Relaxed structures from a DFT study of gaseous P(OH); name: hydroxophosphorus

They can include metastable forms and fragments. An ion may have rearranged or come apart. Learned potentials proposed many of the starting structures.

The neutral form of P(OH) (1 H, 1 O and 1 P atoms, triplet), relaxed in ωB97X-D3(BJ):
3
pbc="F F F"
P 0.279 -0.811 0.924
O -0.2 -0.072 -0.455
H -0.079 0.884 -0.47

The cation of P(OH) (1 H, 1 O and 1 P atoms, charge +1, doublet), relaxed in ωB97X-D3(BJ):
3
pbc="F F F"
P 0.256 -0.8 0.918
O -0.172 -0.078 -0.362
H -0.084 0.878 -0.556

The anion of P(OH) (1 H, 1 O and 1 P atoms, charge -1, doublet), relaxed in ωB97X-D3(BJ):
3
pbc="F F F"
P 0.277 1.244 -0.135
O 0.023 -0.373 0.443
H -0.3 -0.871 -0.308
